Relaxed crystal structures

Sr2Zn3In5 (Ibam), relaxed in r2SCAN:
{"group": "Ibam", "cell": {"a": 11.85, "b": 12.979, "c": 6.462}, "sites": [["Sr", "8j", 0.2503, 0.1283, 0], ["Zn", "4a", 0, 0, 0.25], ["Zn", "8j", 0.1372, 0.377, 0], ["In", "4b", 0.5, 0, 0.25], ["In", "8g", 0, 0.254, 0.25], ["In", "8j", 0.1406, 0.8854, 0]]}

Sr4Zn3Si20 (Pm-3n), relaxed in r2SCAN:
{"group": "Pm-3n", "cell": {"a": 10.325}, "sites": [["Sr", "2a", 0, 0, 0], ["Sr", "6d", 0.25, 0.5, 0], ["Zn", "6c", 0.25, 0, 0.5], ["Si", "16i", 0.1841, 0.1841, 0.1841], ["Si", "24k", 0, 0.3056, 0.1163]]}

Sr4Zn3Al3Si17 (R3c), relaxed in r2SCAN:
{"group": "R3c", "cell": {"a": 14.892, "c": 17.842}, "sites": [["Sr", "6a", 0, 0, 0], ["Sr", "18b", 0.0079, 0.2656, 0.2456], ["Zn", "18b", -0.0003, 0.7496, 0.2493], ["Si", "6a", 0, 0, 0.8156], ["Si", "6a", 0, 0, 0.1838], ["Al", "18b", 0.13, 0.2471, 0.0613], ["Si", "18b", 0.8735, 0.7606, 0.9388], ["Si", "18b", 0.8677, 0.0338, 0.1439], ["Si", "18b", 0.1344, 0.97, 0.8576], ["Si", "18b", 0.9396, 0.181, 0.065], ["Si", "18b", 0.053, 0.815, 0.9297]]}

Sr4Zn3Al2Si18 (P23), no spin, relaxed in r2SCAN:
{"group": "P23", "cell": {"a": 10.42}, "sites": [["Sr", "1a", 0, 0, 0], ["Sr", "1b", 0.5, 0.5, 0.5], ["Sr", "6h", 0.243, 0.5, 0], ["Zn", "6g", 0.2527, 0, 0.5], ["Al", "4e", 0.1847, 0.1847, 0.1847], ["Si", "4e", 0.8159, 0.8159, 0.8159], ["Si", "4e", 0.3206, 0.3206, 0.3206], ["Si", "4e", 0.6842, 0.6842, 0.6842], ["Si", "12j", 0.9935, 0.3096, 0.114], ["Si", "12j", 0.8042, 0.5013, 0.6152]]}

CsSr3Zn3Si20 (P42/mmc), relaxed in r2SCAN:
{"group": "P4_2/mmc", "cell": {"a": 10.336, "c": 10.475}, "sites": [["Sr", "2c", 0, 0.5, 0], ["Cs", "2f", 0.5, 0.5, 0.25], ["Sr", "4j", 0.2537, 0, 0], ["Zn", "2e", 0, 0, 0.25], ["Zn", "4k", 0.2463, 0.5, 0.5], ["Si", "16r", 0.1839, 0.3156, 0.1828], ["Si", "8o", 0, 0.1943, 0.1157], ["Si", "8p", 0.5, 0.1157, 0.1958], ["Si", "8q", 0.3033, 0.3815, 0]]}

Sr3Be2ZnSi3 (Cmcm), relaxed in r2SCAN:
{"group": "Cmcm", "cell": {"a": 12.359, "b": 7.135, "c": 9.124}, "sites": [["Sr", "4a", 0, 0, 0], ["Sr", "8e", 0.333, 0, 0], ["Zn", "4c", 0, 0.3332, 0.25], ["Be", "8g", 0.3332, 0.3335, 0.25], ["Si", "4c", 0, 0.6802, 0.25], ["Si", "8g", 0.3266, 0.66, 0.25]]}

SrLaCuZnSi2 (P3m1), relaxed in r2SCAN:
{"group": "P3m1", "cell": {"a": 4.232, "c": 8.752}, "sites": [["Sr", "1a", 0, 0, 0], ["La", "1a", 0, 0, 0.5209], ["Zn", "1b", "1/3", "2/3", 0.2703], ["Si", "1c", "2/3", "1/3", 0.2706], ["Cu", "1c", "2/3", "1/3", 0.7494], ["Si", "1b", "1/3", "2/3", 0.7469]]}

SrY3Zn2Si2Sb2 (R-3m), relaxed in r2SCAN:
{"group": "R-3m", "cell": {"a": 4.262, "c": 47.218}, "sites": [["Sr", "3a", 0, 0, 0], ["Y", "3b", 0, 0, 0.5], ["Y", "6c", 0, 0, 0.0905], ["Zn", "6c", 0, 0, 0.7168], ["Si", "6c", 0, 0, 0.3816], ["Sb", "6c", 0, 0, 0.7948]]}

Sr3CuZn2Si3 (Cmcm), relaxed in r2SCAN:
{"group": "Cmcm", "cell": {"a": 12.632, "b": 7.293, "c": 9.164}, "sites": [["Sr", "4a", 0, 0, 0], ["Sr", "8e", 0.3366, 0, 0], ["Cu", "4c", 0, 0.3333, 0.25], ["Zn", "8g", 0.3329, 0.334, 0.25], ["Si", "4c", 0, 0.6602, 0.25], ["Si", "8g", 0.3369, 0.6705, 0.25]]}

Sr3CuZn2Si3 (Cmcm), relaxed in LDA:
{"group": "Cmcm", "cell": {"a": 12.389, "b": 7.154, "c": 8.927}, "sites": [["Sr", "4a", 0, 0, 0], ["Sr", "8e", 0.3363, 0, 0], ["Cu", "4c", 0, 0.3334, 0.25], ["Zn", "8g", 0.3329, 0.3339, 0.25], ["Si", "4c", 0, 0.66, 0.25], ["Si", "8g", 0.3371, 0.6705, 0.25]]}

SrCa2CuZn2Si3 (Cmcm), relaxed in LDA:
{"group": "Cmcm", "cell": {"a": 12.25, "b": 7.062, "c": 8.475}, "sites": [["Sr", "4a", 0, 0, 0], ["Ca", "8e", 0.3368, 0, 0], ["Cu", "4c", 0, 0.334, 0.25], ["Zn", "8g", 0.3322, 0.3332, 0.25], ["Si", "4c", 0, 0.6567, 0.25], ["Si", "8g", 0.3353, 0.6725, 0.25]]}

Sr2LaCu2ZnSi3 (Cmcm), relaxed in LDA:
{"group": "Cmcm", "cell": {"a": 12.279, "b": 7.124, "c": 8.708}, "sites": [["La", "4a", 0, 0, 0], ["Sr", "8e", 0.331, 0, 0], ["Zn", "4c", 0, 0.337, 0.25], ["Cu", "8g", 0.333, 0.3339, 0.25], ["Si", "4c", 0, 0.6767, 0.25], ["Si", "8g", 0.3318, 0.663, 0.25]]}

Sr2Ca3LaCu2Zn4Si6 (C2/m), relaxed in r2SCAN:
{"group": "C2/m", "cell": {"a": 7.268, "b": 12.607, "c": 8.528, "beta": 90.14}, "sites": [["La", "2a", 0, 0, 0], ["Sr", "4g", 0, 0.336, 0], ["Ca", "2c", 0, 0, 0.5], ["Ca", "4h", 0, 0.338, 0.5], ["Cu", "4i", 0.3336, 0, 0.262], ["Zn", "8j", 0.3332, 0.3319, 0.2643], ["Si", "4i", 0.6634, 0, 0.2565], ["Si", "8j", 0.6687, 0.3372, 0.257]]}

SrCa2Cu2ZnSi3 (Cmcm), relaxed in LDA:
{"group": "Cmcm", "cell": {"a": 12.013, "b": 6.961, "c": 8.658}, "sites": [["Sr", "4a", 0, 0, 0], ["Ca", "8e", 0.3309, 0, 0], ["Zn", "4c", 0, 0.3353, 0.25], ["Cu", "8g", 0.3335, 0.3339, 0.25], ["Si", "4c", 0, 0.6707, 0.25], ["Si", "8g", 0.3273, 0.6649, 0.25]]}

SrCa2Be2ZnSi3 (Cmcm), relaxed in LDA:
{"group": "Cmcm", "cell": {"a": 11.943, "b": 6.913, "c": 8.433}, "sites": [["Sr", "4a", 0, 0, 0], ["Ca", "8e", 0.3325, 0, 0], ["Zn", "4c", 0, 0.3348, 0.25], ["Be", "8g", 0.3324, 0.3323, 0.25], ["Si", "4c", 0, 0.676, 0.25], ["Si", "8g", 0.3243, 0.6613, 0.25]]}

SrCaLaCu2ZnSi3 (Ama2), relaxed in r2SCAN:
{"group": "Ama2", "cell": {"a": 8.709, "b": 7.221, "c": 12.45}, "sites": [["La", "4a", 0, 0, 0], ["Sr", "4a", 0, 0, 0.3306], ["Ca", "4a", 0, 0, 0.6698], ["Zn", "4b", 0.25, 0.3395, 0.0011], ["Cu", "4b", 0.25, 0.3346, 0.3322], ["Cu", "4b", 0.25, 0.3327, 0.667], ["Si", "4b", 0.25, 0.6748, 0.0019], ["Si", "4b", 0.25, 0.6609, 0.3297], ["Si", "4b", 0.25, 0.6679, 0.6677]]}

SrCaLaCu2ZnSi3 (P63mc), relaxed in r2SCAN:
{"group": "P6_3mc", "cell": {"a": 4.174, "c": 25.922}, "sites": [["La", "2a", 0, 0, 0], ["Ca", "2a", 0, 0, 0.1589], ["Sr", "2a", 0, 0, 0.3314], ["Cu", "2b", "1/3", "2/3", 0.0827], ["Si", "2b", "1/3", "2/3", 0.2412], ["Cu", "2b", "1/3", "2/3", 0.418], ["Si", "2b", "1/3", "2/3", 0.5804], ["Zn", "2b", "1/3", "2/3", 0.7394], ["Si", "2b", "1/3", "2/3", 0.9182]]}

SrCaLaCu2ZnSi3 (C2/m), relaxed in r2SCAN:
{"group": "C2/m", "cell": {"a": 7.217, "b": 12.441, "c": 8.677, "beta": 90.05}, "sites": [["La", "2a", 0, 0, 0], ["Sr", "4g", 0, 0.3306, 0], ["La", "2c", 0, 0, 0.5], ["Ca", "4h", 0, 0.3302, 0.5], ["Zn", "4i", 0.3392, 0, 0.259], ["Cu", "8j", 0.3334, 0.3326, 0.2585], ["Si", "4i", 0.6745, 0, 0.2554], ["Si", "8j", 0.6645, 0.3309, 0.2569]]}
